Relaxed structures: R-3m MgCN2(01-12) on Pm-3m CsPbF3(100)

4 cells of MgCN2(01-12) on 3 of CsPbF3(100), with [2-1-10] along [011]; the film is strained by +4.7% and +0.6% in the plane and −0.1% along its normal. The learned potential PET-MAD placed the film on the substrate, for up to three pairs of terminations. DFT then relaxed up to 6 Å on each side of the interface, with the rest of the substrate held and the rest of the film rigid, and the same atoms of each slab alone.

The interface (28 C, 12 Cs, 36 F, 28 Mg, 56 N and 12 Pb atoms), relaxed in r2SCAN+rVV10:
172
Lattice="4.8015 4.8015 0 -9.603 4.8015 0 0 0 48" pbc="T T F"
Pb -2.411 2.399 6.665
Pb 2.391 2.399 6.665
Pb -2.411 7.2 6.665
F -0.001 2.4 7.075
F -7.214 4.804 7.074
F -2.412 4.804 7.074
F 2.389 4.804 7.074
F -4.803 7.201 7.075
F -0.001 7.201 7.075
F -2.404 2.399 8.873
F 2.397 2.399 8.873
F -2.404 7.201 8.873
Cs -4.807 4.801 9.013
Cs -0.005 4.801 9.013
Cs 4.796 4.801 9.013
F -4.801 2.401 11.363
Pb -2.401 2.401 11.363
F 0 2.401 11.363
Pb 2.401 2.401 11.363
F -7.202 4.801 11.363
F -2.401 4.801 11.363
F 2.401 4.801 11.363
F -4.801 7.202 11.363
Pb -2.401 7.202 11.363
Cs 0 0 13.764
F -2.401 2.401 13.764
F 2.401 2.401 13.764
Cs -4.801 4.801 13.764
Cs 0 4.801 13.764
F -2.401 7.202 13.764
F -4.801 2.401 16.165
Pb -2.401 2.401 16.165
F 0 2.401 16.165
Pb 2.401 2.401 16.165
F -7.202 4.801 16.165
F -2.401 4.801 16.165
F 2.401 4.801 16.165
F -4.801 7.202 16.165
Pb -2.401 7.202 16.165
Cs 0 0 18.565
F -2.401 2.401 18.565
F 2.401 2.401 18.565
Cs -4.801 4.801 18.565
Cs 0 4.801 18.565
F -2.401 7.202 18.565
F -4.732 7.169 20.407
F -7.266 4.86 20.453
F 2.319 4.842 20.643
F -2.365 4.897 20.59
F 0.089 7.118 20.576
F 0.136 2.423 20.665
Pb -2.374 2.41 20.852
Pb -2.491 7.295 20.928
Pb -7.121 7.133 20.953
Cs -4.602 4.62 22.608
Cs -0.034 4.938 22.716
Cs -0.235 0.207 22.799
F -3.622 7.553 23.271
F -2.799 2.222 23.388
F -6.774 6.026 23.451
N -6.243 3.335 25.049
N 2.06 4.507 24.994
N -0.236 2.211 25.101
N -3.982 5.616 25.267
Mg -3.606 7.748 25.331
Mg -2.471 1.918 25.362
C 2.891 3.7 25.395
Mg -6.209 5.548 25.377
C -0.671 7.278 25.428
C 0.525 1.336 25.489
C -3.076 4.865 25.55
N -2.152 4.083 25.822
Mg 0.006 4.227 25.761
N -8.335 5.213 25.816
N 0.127 6.399 25.795
N -5.861 7.703 25.786
N -2.275 1.669 27.548
N -5.918 5.265 27.57
N -3.473 7.656 27.553
N 0.14 4.089 27.772
C -1.467 0.867 28.004
Mg -2.073 3.855 28.024
C -5.09 4.477 27.999
Mg -8.067 5.009 27.989
Mg 0.352 6.301 28.016
C -2.66 6.866 28.013
Mg -5.632 7.448 27.971
C 0.965 3.255 28.122
N -4.253 3.683 28.433
N 1.788 2.421 28.466
N 4.145 4.866 28.459
N -1.84 6.07 28.462
N -1.815 3.556 30.105
N -7.817 4.757 30.105
N 0.585 5.957 30.105
N -5.417 7.158 30.105
Mg 2.037 2.238 30.613
C -0.963 2.845 30.615
Mg -3.965 3.439 30.613
C -6.965 4.045 30.615
Mg 4.438 4.639 30.613
C 1.438 5.246 30.615
Mg -1.564 5.839 30.613
C -4.564 6.446 30.615
N -0.112 2.132 31.125
N -6.114 3.333 31.125
N 2.289 4.533 31.125
N -3.713 5.733 31.125
N -3.754 3.094 32.713
N -1.353 5.495 32.713
N -7.355 6.696 32.713
N -4.954 9.096 32.713
Mg 0.099 1.776 33.221
C -2.902 2.383 33.223
Mg -5.903 2.977 33.221
Mg 2.499 4.177 33.221
C -0.501 4.784 33.223
Mg -3.503 5.377 33.221
C -6.503 5.984 33.223
C -4.102 8.385 33.223
N -2.051 1.67 33.733
N 0.35 4.071 33.733
N -5.652 5.271 33.733
N -3.251 7.672 33.733
N 0.309 1.432 35.321
N 2.71 3.833 35.321
N -3.292 5.033 35.321
N -0.891 7.434 35.321
Mg -1.84 1.314 35.829
Mg 0.561 3.715 35.829
C -2.44 4.322 35.832
Mg -5.441 4.915 35.829
C -8.442 5.522 35.832
C -0.039 6.722 35.832
Mg -3.04 7.316 35.829
C -6.041 7.923 35.832
N -1.589 3.609 36.341
N -7.59 4.809 36.341
N 0.812 6.01 36.341
N -5.19 7.21 36.341
N -1.562 1.094 37.986
N 0.839 3.495 37.986
N -5.163 4.696 37.986
N -2.763 7.096 37.986
C 1.665 2.69 38.395
C -4.337 3.89 38.395
C 4.066 5.091 38.395
C -1.936 6.291 38.395
Mg -1.341 3.3 38.455
Mg -7.343 4.5 38.455
Mg 1.06 5.7 38.455
Mg -4.942 6.901 38.455
N -3.515 3.087 38.805
N -1.114 5.488 38.805
N -7.116 6.689 38.805
N -4.715 9.089 38.805
N -1.17 3.126 40.681
N -7.172 4.326 40.681
N 1.231 5.527 40.681
N -4.771 6.727 40.681
Mg -3.372 2.944 40.917
Mg -0.971 5.345 40.917
Mg -6.973 6.545 40.917
Mg -4.572 8.946 40.917
C -0.32 2.288 41.023
C -6.322 3.489 41.023
C 2.081 4.689 41.023
C -3.921 5.89 41.023
N 0.516 1.462 41.32
N 2.917 3.863 41.32
N -3.085 5.064 41.32
N -0.684 7.464 41.32

The strained slab of R-3m MgCN2(01-12) alone (28 C, 28 Mg and 56 N atoms), relaxed in r2SCAN+rVV10:
112
Lattice="4.8015 4.8015 0 -9.603 4.8015 0 0 0 30.24" pbc="T T F"
N -0.302 2.092 7.015
N -6.304 3.292 7.015
N 2.099 4.492 7.015
N -3.903 5.693 7.015
C 0.531 1.261 7.321
C 2.932 3.662 7.321
C -3.07 4.862 7.321
C -0.669 7.263 7.321
Mg -2.417 1.807 7.441
Mg -0.016 4.208 7.441
Mg -6.018 5.408 7.441
Mg -3.617 7.809 7.441
N -2.223 4.018 7.656
N -8.225 5.218 7.656
N 0.177 6.419 7.656
N -5.824 7.619 7.656
N -2.282 1.667 9.541
N 0.119 4.067 9.541
N -5.883 5.268 9.541
N -3.483 7.668 9.541
C -1.458 0.858 9.947
C 0.942 3.259 9.947
Mg -2.056 3.852 9.888
C -5.06 4.459 9.947
Mg -8.058 5.053 9.888
Mg 0.345 6.253 9.888
C -2.659 6.86 9.947
Mg -5.657 7.453 9.888
N 1.769 2.449 10.35
N 4.169 4.85 10.35
N -4.233 3.649 10.35
N -1.832 6.05 10.35
N -1.813 3.55 12.002
N -7.815 4.75 12.002
N 0.588 5.951 12.002
N -5.414 7.151 12.002
Mg 2.04 2.232 12.51
C -0.96 2.839 12.513
Mg -3.962 3.432 12.51
C -6.962 4.039 12.513
Mg 4.441 4.633 12.51
C 1.44 5.239 12.513
Mg -1.561 5.833 12.51
C -4.561 6.44 12.513
N -0.109 2.126 13.022
N -6.111 3.326 13.022
N 2.292 4.527 13.022
N -3.71 5.727 13.022
N -3.751 3.088 14.61
N -1.351 5.489 14.61
N -7.352 6.689 14.61
N -4.952 9.09 14.61
Mg 0.101 1.77 15.118
C -2.899 2.376 15.121
Mg -5.901 2.97 15.118
Mg 2.502 4.17 15.118
C -0.498 4.777 15.121
Mg -3.5 5.371 15.118
C -6.5 5.978 15.121
C -4.099 8.378 15.121
N -2.048 1.664 15.63
N 0.353 4.064 15.63
N -5.649 5.265 15.63
N -3.248 7.665 15.63
N 0.312 1.426 17.218
N 2.713 3.826 17.218
N -3.289 5.027 17.218
N -0.889 7.428 17.218
Mg -1.837 1.308 17.726
Mg 0.563 3.708 17.726
C -2.437 4.315 17.729
Mg -5.438 4.909 17.726
C -8.439 5.516 17.729
C -0.036 6.716 17.729
Mg -3.038 7.31 17.726
C -6.038 7.916 17.729
N -1.586 3.602 18.238
N -7.588 4.803 18.238
N 0.815 6.003 18.238
N -5.187 7.203 18.238
N -1.559 1.088 19.884
N 0.841 3.489 19.884
N -5.16 4.689 19.884
N -2.76 7.09 19.884
C 1.668 2.684 20.292
C -4.334 3.884 20.292
C 4.069 5.084 20.292
C -1.933 6.285 20.292
Mg -1.338 3.293 20.353
Mg -7.34 4.494 20.353
Mg 1.063 5.694 20.353
Mg -4.939 6.894 20.353
N -3.512 3.081 20.702
N -1.111 5.482 20.702
N -7.113 6.682 20.702
N -4.713 9.083 20.702
N -1.167 3.119 22.579
N -7.169 4.32 22.579
N 1.234 5.52 22.579
N -4.768 6.721 22.579
Mg -3.369 2.937 22.814
Mg -0.968 5.338 22.814
Mg -6.97 6.539 22.814
Mg -4.569 8.939 22.814
C -0.317 2.282 22.92
C -6.319 3.482 22.92
C 2.084 4.683 22.92
C -3.918 5.883 22.92
N 0.519 1.456 23.218
N 2.92 3.857 23.218
N -3.082 5.057 23.218
N -0.681 7.458 23.218

The interface (28 C, 12 Cs, 36 F, 28 Mg, 56 N and 12 Pb atoms), relaxed in r2SCAN+rVV10:
172
Lattice="4.8015 4.8015 0 -9.603 4.8015 0 0 0 50.4" pbc="T T F"
F -2.426 2.401 7.502
F 2.376 2.401 7.502
F -2.426 7.202 7.502
Cs -9.581 4.804 7.666
Cs -4.78 4.804 7.666
Cs 0.022 4.804 7.666
F 0.057 2.371 9.687
F -7.257 4.824 9.693
F -2.455 4.824 9.693
F 2.346 4.824 9.693
F -4.745 7.172 9.687
F 0.057 7.172 9.687
Pb -2.368 2.416 9.801
Pb -7.169 7.218 9.801
Pb -2.368 7.218 9.801
Cs 0 0 12.341
F -2.401 2.401 12.341
F 2.401 2.401 12.341
Cs -4.801 4.801 12.341
Cs 0 4.801 12.341
F -2.401 7.202 12.341
F -4.801 2.401 14.742
Pb -2.401 2.401 14.742
F 0 2.401 14.742
Pb 2.401 2.401 14.742
F -7.202 4.801 14.742
F -2.401 4.801 14.742
F 2.401 4.801 14.742
F -4.801 7.202 14.742
Pb -2.401 7.202 14.742
Cs 0 0 17.143
F -2.401 2.401 17.143
F 2.401 2.401 17.143
Cs -4.801 4.801 17.143
Cs 0 4.801 17.143
F -2.401 7.202 17.143
F -4.801 2.401 19.544
Pb -2.401 2.401 19.544
F 0 2.401 19.544
Pb 2.401 2.401 19.544
F -7.202 4.801 19.544
F -2.401 4.801 19.544
F 2.401 4.801 19.544
F -4.801 7.202 19.544
Pb -2.401 7.202 19.544
Cs -4.7 9.541 21.766
Cs -4.68 4.9 21.925
Cs -0.094 4.957 21.912
F -2.776 7.265 21.923
F -2.905 2.498 21.963
F -6.85 6.909 22.047
F 0.164 2.4 23.387
F 2.544 4.904 23.463
F -2.453 5.033 24.004
Pb -2.203 2.301 24.198
Pb 2.29 2.595 24.247
Pb -2.284 7.271 24.337
F -4.594 7.28 24.842
F -7.512 5.009 24.988
F 0.546 6.312 25.092
N -1.482 1.288 26.559
N 0.86 3.643 26.648
N -5.023 4.901 26.673
N -2.564 7.309 26.738
C -0.635 0.476 26.928
Mg -7.18 4.734 26.942
Mg -4.754 7.054 26.906
C 1.733 2.889 27.048
C -4.187 4.091 27.004
Mg 1.108 5.858 26.951
C -1.805 6.43 27.132
Mg -1.202 3.395 27.213
N -4.601 9.277 27.335
N -3.337 3.252 27.356
N -6.961 6.918 27.363
N -1.038 5.553 27.488
N -6.997 4.48 29.123
N 1.384 5.645 29.126
N -4.585 6.877 29.119
N -1.025 3.222 29.268
Mg -4.371 9.04 29.53
C -0.179 2.424 29.649
Mg -3.215 3.037 29.558
C -6.193 3.672 29.567
C 2.209 4.857 29.571
Mg -0.783 5.439 29.612
C -3.789 6.069 29.58
Mg -6.743 6.651 29.55
N 0.671 1.629 30.026
N -5.386 2.857 30.013
N 3.036 4.065 30.017
N -2.989 5.256 30.034
N -2.939 2.741 31.666
N -0.538 5.142 31.666
N -6.54 6.342 31.666
N -4.139 8.743 31.666
Mg 0.914 1.423 32.174
C -2.086 2.03 32.177
Mg -5.088 2.623 32.174
Mg 3.315 3.824 32.174
C 0.314 4.43 32.177
Mg -2.687 5.024 32.174
C -5.688 5.631 32.177
C -3.287 8.031 32.177
N -1.235 1.317 32.686
N 1.165 3.718 32.686
N -4.837 4.918 32.686
N -2.436 7.319 32.686
N -2.477 4.68 34.274
N -8.479 5.88 34.274
N -0.076 7.081 34.274
N -6.078 8.281 34.274
Mg -1.025 0.961 34.783
Mg 1.376 3.362 34.783
C -1.624 3.968 34.785
Mg -4.626 4.562 34.783
C -7.626 5.169 34.785
C 0.776 6.369 34.785
Mg -2.225 6.963 34.783
C -5.226 7.569 34.785
N -0.773 3.256 35.294
N -6.775 4.456 35.294
N 1.627 5.656 35.294
N -4.374 6.857 35.294
N -0.814 0.617 36.883
N 1.587 3.017 36.883
N -4.415 4.218 36.883
N -2.015 6.619 36.883
Mg -0.563 2.9 37.391
C -3.563 3.506 37.393
Mg -6.564 4.1 37.391
Mg 1.838 5.3 37.391
C -1.162 5.907 37.393
Mg -4.164 6.501 37.391
C -7.164 7.107 37.393
C -4.763 9.508 37.393
N -2.712 2.793 37.903
N -0.311 5.194 37.903
N -6.313 6.395 37.903
N -3.912 8.795 37.903
N -0.285 2.68 39.548
N -6.287 3.88 39.548
N 2.116 5.081 39.548
N -3.886 6.281 39.548
C 0.542 1.875 39.956
Mg -2.464 2.484 40.017
C -5.46 3.075 39.956
C 2.942 4.275 39.956
Mg -0.063 4.885 40.017
C -3.059 5.476 39.956
Mg -6.065 6.085 40.017
Mg -3.665 8.486 40.017
N -2.237 4.673 40.367
N -8.239 5.873 40.367
N 0.163 7.074 40.367
N -5.839 8.274 40.367
N -2.293 2.311 42.243
N 0.107 4.711 42.243
N -5.894 5.912 42.243
N -3.494 8.312 42.243
Mg -2.094 4.529 42.479
Mg -8.096 5.73 42.479
Mg 0.306 6.93 42.479
Mg -5.696 8.13 42.479
C -1.443 1.473 42.585
C 0.958 3.874 42.585
C -5.044 5.074 42.585
C -2.643 7.475 42.585
N -0.607 0.647 42.882
N 1.794 3.048 42.882
N -4.208 4.248 42.882
N -1.807 6.649 42.882
